Relaxed structures from a DFT study of Os on Rh's site at the 1/2⟨110⟩ edge dislocation in Rh (Fm-3m)

They can include metastable forms and reference structures, such as a clean host or a free molecule. Learned potentials proposed many of the starting structures, and made any amorphous part.

The defect in the dipole's cell (OsRh743), relaxed in PBEsol with the first 504 atoms held:
744
Lattice="41.6992 0 0 0.0692 26.1953 2.3156 0 0 9.2623" pbc="T T T"
Rh 36.153 1.019 0.745
Rh 14 1.176 0.719
Rh 38.925 1.153 0.724
Rh 0.006 1.285 0.7
Rh 11.214 1.309 0.691
Rh 2.791 1.379 0.671
Rh 5.601 1.407 0.656
Rh 8.422 1.389 0.664
Rh 22.491 7.32 0.716
Rh 25.157 7.276 0.715
Rh 27.825 7.275 0.715
Rh 30.493 7.317 0.715
Rh 19.832 7.403 0.717
Rh 33.156 7.396 0.716
Rh 17.188 7.516 0.725
Rh 35.806 7.503 0.72
Rh 38.43 7.634 0.739
Rh 27.861 0.737 0.801
Rh 30.628 0.792 0.788
Rh 33.389 0.894 0.767
Rh 14.578 7.658 0.751
Rh 12.017 7.824 0.811
Rh 41.007 7.792 0.788
Rh 1.848 7.905 0.868
Rh 4.384 7.889 0.949
Rh 9.481 7.899 0.9
Rh 6.939 7.875 0.963
Rh 7.033 3.547 1.344
Rh 12.718 3.399 1.441
Rh 1.308 3.503 1.411
Rh 9.903 3.521 1.391
Rh 4.162 3.551 1.354
Rh 23.738 2.932 1.529
Rh 26.478 2.904 1.532
Rh 29.216 2.93 1.529
Rh 20.998 3.008 1.517
Rh 31.953 3.004 1.519
Rh 18.252 3.119 1.499
Rh 34.696 3.109 1.502
Rh 37.447 3.234 1.481
Rh 15.493 3.253 1.474
Rh 40.213 3.371 1.452
Rh 29.138 9.481 1.477
Rh 31.776 9.541 1.483
Rh 34.407 9.638 1.492
Rh 37.022 9.764 1.509
Rh 13.395 9.936 1.548
Rh 39.62 9.91 1.537
Rh 34.248 16.243 1.51
Rh 36.844 16.389 1.54
Rh 0.509 10.043 1.577
Rh 3.093 10.103 1.615
Rh 5.663 10.103 1.632
Rh 8.229 10.099 1.623
Rh 10.809 10.058 1.59
Rh 39.457 16.518 1.558
Rh 0.388 16.619 1.567
Rh 3.026 16.684 1.574
Rh 5.665 16.708 1.577
Rh 8.304 16.691 1.575
Rh 5.607 5.671 1.94
Rh 2.731 5.662 2.002
Rh 8.459 5.662 1.965
Rh 11.401 5.601 2.108
Rh 16.992 5.339 2.244
Rh 35.967 5.327 2.25
Rh 14.24 5.472 2.208
Rh 38.702 5.452 2.223
Rh 41.498 5.583 2.156
Rh 30.432 11.698 2.241
Rh 7.062 25.436 2.25
Rh 22.426 5.138 2.272
Rh 25.132 5.09 2.277
Rh 27.836 5.09 2.277
Rh 30.541 5.136 2.273
Rh 19.714 5.225 2.262
Rh 33.25 5.219 2.264
Rh 33.052 11.78 2.257
Rh 35.662 11.901 2.276
Rh 38.263 12.043 2.299
Rh 12.157 12.201 2.336
Rh 40.862 12.181 2.328
Rh 32.866 18.359 2.256
Rh 35.438 18.519 2.309
Rh 38.056 18.652 2.33
Rh 1.667 18.846 2.336
Rh 40.704 18.763 2.335
Rh 4.334 18.893 2.336
Rh 7.002 18.897 2.336
Rh 9.669 18.858 2.336
Rh 34.92 25 2.33
Rh 37.693 25.135 2.309
Rh 12.598 25.284 2.283
Rh 40.458 25.262 2.287
Rh 1.52 25.368 2.266
Rh 4.286 25.429 2.251
Rh 9.834 25.385 2.261
Rh 1.765 12.274 2.36
Rh 4.365 12.309 2.383
Rh 6.959 12.308 2.386
Rh 9.555 12.281 2.368
Rh 32.139 24.871 2.355
Rh 15.391 1.105 3.046
Rh 37.538 1.086 3.05
Rh 12.607 1.247 3.021
Rh 40.314 1.221 3.028
Rh 1.398 1.339 3
Rh 4.191 1.401 2.976
Rh 7.014 1.404 2.972
Rh 9.82 1.358 2.991
Rh 23.824 7.293 3.031
Rh 26.491 7.27 3.03
Rh 29.16 7.291 3.031
Rh 21.16 7.357 3.032
Rh 31.826 7.352 3.031
Rh 34.484 7.447 3.033
Rh 18.507 7.456 3.035
Rh 15.878 7.583 3.05
Rh 37.122 7.566 3.042
Rh 31.704 13.924 3.019
Rh 34.305 14.039 3.05
Rh 29.246 0.758 3.112
Rh 32.009 0.839 3.093
Rh 34.77 0.955 3.071
Rh 13.291 7.742 3.093
Rh 39.725 7.71 3.074
Rh 0.58 7.864 3.14
Rh 36.904 14.182 3.078
Rh 39.507 14.319 3.099
Rh 0.423 14.427 3.116
Rh 10.9 14.44 3.12
Rh 3.044 14.491 3.131
Rh 5.663 14.512 3.139
Rh 8.281 14.496 3.134
Rh 36.52 20.767 3.131
Rh 39.245 20.887 3.111
Rh 0.26 20.987 3.099
Rh 2.967 21.057 3.092
Rh 5.671 21.086 3.089
Rh 8.376 21.067 3.091
Rh 3.115 7.908 3.229
Rh 10.748 7.88 3.169
Rh 33.753 20.635 3.176
Rh 5.66 7.875 3.282
Rh 8.213 7.888 3.255
Rh 2.727 3.541 3.696
Rh 5.598 3.55 3.658
Rh 8.47 3.543 3.677
Rh 11.318 3.47 3.736
Rh 25.108 2.911 3.847
Rh 27.847 2.91 3.847
Rh 22.369 2.965 3.84
Rh 30.584 2.962 3.841
Rh 19.627 3.06 3.824
Rh 33.324 3.054 3.827
Rh 16.875 3.184 3.803
Rh 36.07 3.17 3.808
Rh 14.108 3.325 3.774
Rh 38.828 3.302 3.783
Rh 41.604 3.441 3.75
Rh 27.818 9.467 3.79
Rh 30.457 9.506 3.795
Rh 33.093 9.586 3.803
Rh 35.717 9.698 3.815
Rh 38.323 9.835 3.837
Rh 14.689 9.859 3.846
Rh 32.954 16.171 3.806
Rh 35.545 16.317 3.842
Rh 1.567 23.199 3.843
Rh 9.782 23.215 3.841
Rh 4.304 23.256 3.836
Rh 7.043 23.263 3.835
Rh 12.102 10.006 3.884
Rh 40.914 9.983 3.872
Rh 1.802 10.084 3.913
Rh 4.38 10.106 3.942
Rh 6.945 10.101 3.946
Rh 9.517 10.087 3.924
Rh 38.149 16.457 3.866
Rh 40.77 16.573 3.879
Rh 1.706 16.656 3.886
Rh 4.346 16.701 3.892
Rh 6.985 16.704 3.892
Rh 9.623 16.667 3.887
Rh 32.239 22.713 3.938
Rh 35.018 22.852 3.903
Rh 37.778 22.985 3.877
Rh 40.526 23.104 3.858
Rh 9.921 5.642 4.338
Rh 4.181 5.672 4.271
Rh 7.027 5.668 4.258
Rh 1.252 5.631 4.398
Rh 15.623 5.404 4.545
Rh 12.839 5.542 4.488
Rh 40.089 5.519 4.515
Rh 23.779 5.109 4.591
Rh 26.484 5.084 4.593
Rh 29.188 5.107 4.591
Rh 21.071 5.178 4.583
Rh 31.895 5.173 4.585
Rh 18.355 5.279 4.57
Rh 34.607 5.27 4.573
Rh 37.33 5.388 4.554
Rh 31.743 11.733 4.564
Rh 34.359 11.836 4.581
Rh 36.964 11.971 4.602
Rh 39.562 12.115 4.629
Rh 34.145 18.441 4.602
Rh 36.742 18.589 4.638
Rh 39.378 18.711 4.65
Rh 36.308 25.068 4.635
Rh 39.076 25.2 4.614
Rh 0.14 25.319 4.592
Rh 11.216 25.34 4.587
Rh 2.901 25.405 4.573
Rh 5.673 25.44 4.565
Rh 8.449 25.417 4.569
Rh 0.464 12.235 4.659
Rh 10.856 12.248 4.668
Rh 3.066 12.298 4.689
Rh 5.662 12.311 4.703
Rh 8.256 12.3 4.695
Rh 0.334 18.808 4.651
Rh 3 18.874 4.652
Rh 5.669 18.9 4.652
Rh 8.336 18.883 4.652
Rh 30.748 24.82 4.686
Rh 33.53 24.933 4.658
Rh 0.006 1.285 5.331
Rh 11.214 1.309 5.322
Rh 2.791 1.379 5.302
Rh 5.601 1.407 5.287
Rh 8.422 1.389 5.295
Rh 22.491 7.32 5.347
Rh 25.157 7.276 5.346
Rh 27.825 7.275 5.346
Rh 30.493 7.317 5.347
Rh 19.832 7.403 5.348
Rh 33.156 7.396 5.347
Rh 27.861 0.737 5.432
Rh 30.628 0.792 5.419
Rh 33.389 0.894 5.398
Rh 36.153 1.019 5.376
Rh 14 1.176 5.35
Rh 38.925 1.153 5.355
Rh 17.188 7.516 5.356
Rh 35.806 7.503 5.351
Rh 38.43 7.634 5.37
Rh 14.578 7.658 5.382
Rh 12.017 7.824 5.443
Rh 41.007 7.792 5.419
Rh 33.005 13.975 5.351
Rh 35.604 14.11 5.38
Rh 38.204 14.253 5.405
Rh 40.813 14.378 5.423
Rh 1.733 14.465 5.44
Rh 9.59 14.474 5.443
Rh 37.885 20.829 5.435
Rh 40.603 20.94 5.42
Rh 1.614 21.026 5.41
Rh 9.729 21.04 5.409
Rh 4.32 21.077 5.406
Rh 7.023 21.083 5.405
Rh 1.848 7.905 5.5
Rh 9.481 7.899 5.531
Rh 4.354 14.506 5.452
Rh 6.972 14.509 5.454
Rh 32.336 20.574 5.542
Rh 35.145 20.702 5.464
Rh 4.384 7.889 5.58
Rh 6.939 7.875 5.594
Rh 1.308 3.503 6.042
Rh 7.033 3.547 5.975
Rh 9.903 3.521 6.022
Rh 4.162 3.551 5.985
Rh 20.998 3.008 6.148
Rh 18.252 3.119 6.13
Rh 34.696 3.109 6.133
Rh 37.447 3.234 6.112
Rh 15.493 3.252 6.105
Rh 12.718 3.399 6.072
Rh 40.213 3.371 6.083
Rh 29.138 9.481 6.108
Rh 31.776 9.541 6.114
Rh 34.407 9.638 6.123
Rh 37.022 9.764 6.14
Rh 34.248 16.243 6.141
Rh 5.673 23.266 6.15
Rh 23.738 2.932 6.16
Rh 26.478 2.904 6.163
Rh 29.216 2.93 6.161
Rh 31.953 3.004 6.15
Rh 13.395 9.936 6.179
Rh 39.62 9.91 6.169
Rh 0.509 10.043 6.208
Rh 3.093 10.103 6.246
Rh 10.809 10.058 6.221
Rh 36.844 16.389 6.171
Rh 39.457 16.518 6.189
Rh 0.388 16.619 6.198
Rh 3.026 16.684 6.205
Rh 5.665 16.708 6.208
Rh 8.304 16.691 6.206
Rh 33.633 22.782 6.235
Rh 36.4 22.92 6.205
Rh 39.153 23.047 6.183
Rh 0.198 23.155 6.166
Rh 2.935 23.233 6.154
Rh 8.413 23.245 6.153
Rh 11.152 23.174 6.163
Rh 5.663 10.103 6.263
Rh 8.229 10.099 6.254
Rh 2.731 5.662 6.633
Rh 5.607 5.671 6.571
Rh 8.459 5.662 6.597
Rh 11.401 5.601 6.739
Rh 14.24 5.472 6.839
Rh 41.498 5.583 6.787
Rh 22.426 5.138 6.903
Rh 25.132 5.09 6.908
Rh 27.836 5.09 6.908
Rh 30.541 5.136 6.904
Rh 19.714 5.225 6.893
Rh 33.25 5.219 6.895
Rh 16.992 5.339 6.875
Rh 35.967 5.327 6.881
Rh 38.702 5.452 6.854
Rh 30.432 11.698 6.872
Rh 33.052 11.78 6.888
Rh 35.662 11.901 6.907
Rh 38.263 12.043 6.93
Rh 32.866 18.359 6.887
Rh 35.438 18.519 6.94
Rh 37.693 25.135 6.94
Rh 12.598 25.284 6.914
Rh 40.458 25.262 6.919
Rh 1.52 25.368 6.897
Rh 4.286 25.429 6.883
Rh 7.062 25.436 6.881
Rh 9.834 25.385 6.892
Rh 12.157 12.201 6.967
Rh 40.862 12.181 6.959
Rh 1.765 12.274 6.991
Rh 4.365 12.309 7.014
Rh 6.959 12.308 7.017
Rh 9.555 12.281 6.999
Rh 38.056 18.652 6.961
Rh 1.667 18.846 6.967
Rh 40.704 18.763 6.967
Rh 4.334 18.893 6.967
Rh 7.002 18.897 6.967
Rh 9.669 18.858 6.967
Rh 32.139 24.871 6.986
Rh 34.92 25 6.961
Rh 1.398 1.339 7.631
Rh 4.191 1.401 7.607
Rh 7.014 1.404 7.603
Rh 9.82 1.358 7.622
Rh 31.704 13.924 7.65
Rh 29.246 0.758 7.742
Rh 32.009 0.839 7.724
Rh 34.77 0.955 7.702
Rh 15.391 1.105 7.677
Rh 37.538 1.086 7.681
Rh 12.607 1.247 7.652
Rh 40.314 1.221 7.659
Rh 23.824 7.293 7.662
Rh 26.491 7.27 7.661
Rh 29.16 7.291 7.662
Rh 21.16 7.357 7.663
Rh 31.826 7.352 7.662
Rh 34.484 7.447 7.663
Rh 18.507 7.456 7.666
Rh 15.878 7.583 7.681
Rh 37.122 7.566 7.673
Rh 13.291 7.742 7.723
Rh 39.725 7.71 7.705
Rh 34.305 14.039 7.682
Rh 36.904 14.182 7.709
Rh 39.507 14.319 7.73
Rh 0.423 14.427 7.747
Rh 39.245 20.887 7.742
Rh 0.26 20.987 7.73
Rh 2.967 21.057 7.723
Rh 5.671 21.086 7.721
Rh 8.376 21.067 7.722
Rh 0.58 7.864 7.771
Rh 10.748 7.88 7.8
Rh 10.9 14.44 7.751
Rh 3.044 14.491 7.762
Rh 5.663 14.512 7.77
Rh 8.281 14.496 7.765
Rh 33.753 20.635 7.808
Rh 36.52 20.767 7.763
Rh 3.115 7.909 7.86
Rh 5.66 7.875 7.913
Rh 8.213 7.888 7.885
Rh 2.727 3.541 8.327
Rh 5.598 3.55 8.288
Rh 8.47 3.543 8.308
Rh 16.874 3.183 8.434
Rh 36.07 3.17 8.439
Rh 14.108 3.325 8.405
Rh 38.828 3.302 8.414
Rh 41.604 3.441 8.381
Rh 11.318 3.469 8.366
Rh 27.818 9.467 8.421
Rh 30.457 9.506 8.426
Rh 33.093 9.586 8.434
Rh 35.717 9.698 8.446
Rh 32.954 16.171 8.437
Rh 25.108 2.911 8.478
Rh 27.847 2.91 8.478
Rh 22.369 2.965 8.471
Rh 30.584 2.962 8.472
Rh 19.627 3.06 8.455
Rh 33.324 3.054 8.457
Rh 38.323 9.835 8.468
Rh 14.689 9.859 8.477
Rh 12.102 10.006 8.515
Rh 40.914 9.983 8.503
Rh 1.802 10.084 8.544
Rh 35.545 16.317 8.473
Rh 38.149 16.457 8.497
Rh 40.77 16.573 8.51
Rh 1.706 16.656 8.517
Rh 4.346 16.701 8.523
Rh 6.985 16.704 8.523
Rh 9.623 16.667 8.518
Rh 35.018 22.852 8.534
Rh 37.778 22.985 8.508
Rh 40.526 23.104 8.489
Rh 1.567 23.199 8.474
Rh 9.782 23.215 8.472
Rh 4.304 23.256 8.467
Rh 7.043 23.263 8.466
Rh 4.38 10.106 8.573
Rh 6.945 10.101 8.577
Rh 9.517 10.087 8.555
Rh 32.239 22.713 8.569
Rh 4.181 5.672 8.902
Rh 7.027 5.668 8.889
Rh 1.251 5.631 9.029
Rh 9.921 5.642 8.969
Rh 12.839 5.542 9.119
Rh 40.089 5.519 9.145
Rh 23.779 5.109 9.221
Rh 26.484 5.084 9.224
Rh 29.188 5.107 9.222
Rh 21.071 5.178 9.214
Rh 31.895 5.173 9.216
Rh 18.355 5.279 9.201
Rh 34.607 5.27 9.204
Rh 15.623 5.404 9.176
Rh 37.33 5.388 9.185
Rh 31.743 11.733 9.195
Rh 34.359 11.836 9.212
Rh 36.964 11.971 9.233
Rh 34.145 18.441 9.233
Rh 39.076 25.2 9.245
Rh 0.14 25.319 9.223
Rh 11.216 25.34 9.218
Rh 2.901 25.405 9.204
Rh 5.673 25.44 9.196
Rh 8.449 25.417 9.2
Rh 39.562 12.115 9.259
Rh 0.464 12.235 9.29
Rh 10.856 12.248 9.299
Rh 3.066 12.298 9.32
Rh 5.662 12.311 9.334
Rh 8.256 12.3 9.326
Rh 36.742 18.589 9.269
Rh 39.378 18.711 9.28
Rh 0.334 18.808 9.282
Rh 3 18.874 9.282
Rh 5.669 18.9 9.283
Rh 8.336 18.883 9.282
Rh 30.748 24.82 9.317
Rh 33.53 24.933 9.288
Rh 36.308 25.068 9.266
Rh 33.005 13.975 9.982
Rh 35.604 14.11 10.011
Rh 38.204 14.253 10.035
Rh 1.614 21.026 10.041
Rh 9.729 21.04 10.04
Rh 4.32 21.078 10.036
Rh 7.023 21.083 10.036
Rh 40.813 14.378 10.054
Rh 1.733 14.465 10.071
Rh 4.354 14.506 10.083
Rh 6.972 14.509 10.085
Rh 9.59 14.474 10.074
Rh 35.145 20.702 10.095
Rh 37.885 20.829 10.066
Rh 40.603 20.94 10.051
Rh 32.336 20.574 10.173
Rh 36.4 22.92 10.836
Rh 39.153 23.047 10.813
Rh 0.198 23.155 10.796
Rh 2.935 23.233 10.785
Rh 8.413 23.245 10.784
Rh 11.152 23.174 10.794
Rh 5.673 23.266 10.781
Rh 33.633 22.782 10.866
Rh 16.781 1.032 0.741
Rh 25.084 0.737 0.801
Rh 22.314 0.793 0.789
Rh 19.55 0.901 0.764
Rh 23.95 16.069 1.434
Rh 29.08 16.065 1.432
Rh 21.224 9.548 1.484
Rh 23.86 9.483 1.477
Rh 26.498 9.462 1.474
Rh 18.597 9.649 1.495
Rh 15.987 9.783 1.515
Rh 21.366 16.138 1.454
Rh 31.662 16.115 1.469
Rh 18.77 16.248 1.51
Rh 16.181 16.407 1.536
Rh 13.569 16.535 1.556
Rh 10.94 16.633 1.567
Rh 22.699 18.279 2.149
Rh 25.241 18.292 2.092
Rh 27.794 18.285 2.097
Rh 22.576 11.703 2.241
Rh 25.195 11.663 2.229
Rh 27.812 11.661 2.229
Rh 30.331 18.261 2.172
Rh 20.163 18.36 2.24
Rh 19.959 11.789 2.257
Rh 17.351 11.916 2.278
Rh 14.754 12.065 2.304
Rh 17.593 18.533 2.301
Rh 14.975 18.67 2.327
Rh 12.329 18.78 2.334
Rh 18.145 25.013 2.328
Rh 15.366 25.154 2.305
Rh 23.722 24.785 2.383
Rh 26.542 24.765 2.396
Rh 29.354 24.785 2.383
Rh 20.932 24.874 2.354
Rh 21.313 13.925 3.021
Rh 23.913 13.874 2.988
Rh 26.508 13.858 2.978
Rh 29.103 13.868 2.99
Rh 18.714 14.05 3.049
Rh 26.473 0.73 3.118
Rh 20.932 0.843 3.092
Rh 23.698 0.76 3.112
Rh 18.166 0.965 3.069
Rh 16.117 14.201 3.077
Rh 13.515 14.338 3.1
Rh 16.526 20.783 3.131
Rh 13.797 20.906 3.109
Rh 11.083 21.004 3.097
Rh 19.304 20.641 3.177
Rh 22.207 20.538 3.327
Rh 30.872 20.53 3.307
Rh 25.115 20.502 3.423
Rh 27.958 20.498 3.418
Rh 25.229 16.069 3.737
Rh 27.794 16.064 3.738
Rh 22.541 9.509 3.796
Rh 25.179 9.467 3.79
Rh 19.908 9.593 3.804
Rh 17.29 9.712 3.819
Rh 22.654 16.09 3.759
Rh 30.369 16.079 3.765
Rh 20.07 16.18 3.801
Rh 17.481 16.333 3.839
Rh 14.877 16.474 3.864
Rh 12.256 16.589 3.878
Rh 20.822 22.716 3.936
Rh 18.038 22.863 3.9
Rh 15.273 23.004 3.875
Rh 12.523 23.124 3.855
Rh 23.666 22.629 3.998
Rh 26.54 22.622 4.027
Rh 29.409 22.625 3.994
Rh 23.97 18.277 4.433
Rh 26.516 18.296 4.4
Rh 29.064 18.265 4.444
Rh 23.885 11.678 4.55
Rh 26.504 11.657 4.542
Rh 29.122 11.674 4.55
Rh 21.429 18.3 4.524
Rh 31.597 18.293 4.532
Rh 21.266 11.736 4.566
Rh 18.653 11.848 4.582
Rh 16.051 11.989 4.605
Rh 13.456 12.138 4.635
Rh 18.877 18.45 4.599
Rh 16.288 18.605 4.634
Rh 13.654 18.728 4.646
Rh 11 18.823 4.65
Rh 16.754 25.084 4.632
Rh 13.981 25.222 4.61
Rh 22.325 24.822 4.686
Rh 25.126 24.768 4.708
Rh 27.952 24.767 4.708
Rh 19.538 24.941 4.655
Rh 22.613 13.895 5.318
Rh 25.212 13.861 5.296
Rh 27.804 13.86 5.297
Rh 30.403 13.889 5.319
Rh 25.084 0.737 5.432
Rh 22.314 0.794 5.419
Rh 19.55 0.901 5.396
Rh 16.78 1.034 5.373
Rh 20.011 13.983 5.351
Rh 17.415 14.124 5.38
Rh 14.817 14.272 5.405
Rh 12.208 14.394 5.426
Rh 15.157 20.847 5.433
Rh 12.439 20.958 5.418
Rh 20.719 20.582 5.548
Rh 17.902 20.716 5.463
Rh 23.666 20.504 5.711
Rh 26.533 20.499 5.743
Rh 29.398 20.504 5.696
Rh 26.511 16.067 6.05
Rh 21.224 9.548 6.115
Rh 23.859 9.483 6.108
Rh 26.498 9.463 6.105
Rh 18.597 9.647 6.126
Rh 15.988 9.784 6.147
Rh 21.362 16.117 6.087
Rh 23.944 16.069 6.061
Rh 29.079 16.065 6.064
Rh 31.662 16.115 6.1
Rh 18.776 16.252 6.138
Rh 16.182 16.406 6.168
Rh 13.569 16.535 6.187
Rh 10.94 16.633 6.198
Rh 19.427 22.792 6.234
Rh 16.653 22.936 6.203
Rh 13.896 23.067 6.18
Rh 25.097 22.621 6.335
Rh 27.974 22.619 6.333
Rh 22.231 22.659 6.278
Rh 30.833 22.655 6.278
Rh 25.236 18.29 6.724
Rh 27.792 18.285 6.728
Rh 22.694 18.257 6.804
Rh 30.33 18.261 6.803
Rh 22.576 11.703 6.873
Rh 25.196 11.66 6.859
Rh 27.813 11.661 6.86
Rh 19.959 11.789 6.89
Rh 17.349 11.91 6.907
Rh 14.753 12.065 6.935
Rh 20.165 18.374 6.893
Rh 17.59 18.532 6.935
Rh 15.367 25.154 6.936
Rh 14.974 18.669 6.958
Rh 12.329 18.78 6.964
Rh 23.721 24.785 7.015
Rh 26.538 24.763 7.026
Rh 29.354 24.784 7.014
Rh 20.931 24.874 6.986
Rh 18.145 25.013 6.959
Rh 21.312 13.936 7.649
Rh 23.917 13.865 7.618
Rh 26.508 13.859 7.609
Rh 29.103 13.868 7.621
Rh 26.473 0.73 7.749
Rh 20.932 0.842 7.723
Rh 23.697 0.759 7.743
Rh 18.167 0.965 7.699
Rh 18.709 14.04 7.677
Rh 16.117 14.2 7.709
Rh 13.514 14.338 7.732
Rh 13.796 20.906 7.74
Rh 11.083 21.004 7.728
Rh 19.281 20.657 7.801
Rh 16.523 20.784 7.762
Rh 30.874 20.53 7.937
Rh 22.203 20.504 7.969
Rh 27.956 20.498 8.049
Rh 25.119 20.504 8.05
Rh 22.541 9.511 8.427
Rh 25.179 9.467 8.422
Rh 19.909 9.595 8.436
Rh 22.653 16.096 8.397
Rh 25.228 16.069 8.367
Rh 27.794 16.064 8.369
Rh 30.37 16.079 8.396
Rh 20.075 16.203 8.435
Rh 17.29 9.711 8.451
Rh 17.481 16.329 8.469
Rh 14.877 16.474 8.494
Rh 12.256 16.588 8.509
Rh 18.036 22.867 8.534
Rh 15.272 23.005 8.506
Rh 12.523 23.124 8.486
Rh 23.659 22.626 8.629
Rh 29.41 22.625 8.625
Rh 20.826 22.711 8.57
Rh 26.539 22.623 8.655
Rh 26.52 18.296 9.031
Rh 23.955 18.287 9.07
Rh 29.064 18.265 9.075
Rh 21.267 11.743 9.196
Rh 23.886 11.678 9.181
Rh 26.504 11.658 9.174
Rh 29.122 11.674 9.181
Rh 18.654 11.849 9.214
Rh 16.052 11.989 9.236
Os 21.421 18.278 9.156
Rh 31.595 18.293 9.163
Rh 18.892 18.461 9.227
Rh 13.981 25.222 9.241
Rh 13.456 12.138 9.266
Rh 16.282 18.604 9.265
Rh 13.652 18.728 9.278
Rh 11.002 18.823 9.281
Rh 22.325 24.82 9.317
Rh 25.128 24.769 9.339
Rh 27.951 24.767 9.338
Rh 19.54 24.939 9.286
Rh 16.754 25.085 9.263
Rh 22.614 13.896 9.949
Rh 25.211 13.864 9.927
Rh 27.805 13.859 9.928
Rh 30.403 13.889 9.95
Rh 20.013 13.987 9.979
Rh 17.417 14.125 10.009
Rh 14.817 14.272 10.036
Rh 12.439 20.958 10.049
Rh 12.208 14.394 10.057
Rh 17.895 20.718 10.097
Rh 15.158 20.848 10.065
Rh 20.738 20.554 10.177
Rh 23.691 20.525 10.345
Rh 29.401 20.505 10.326
Rh 26.535 20.5 10.375
Rh 26.513 16.069 10.68
Rh 16.652 22.937 10.835
Rh 13.896 23.067 10.811
Rh 22.229 22.655 10.912
Rh 30.833 22.656 10.91
Rh 19.421 22.792 10.864
Rh 25.11 22.628 10.967
Rh 27.974 22.62 10.964
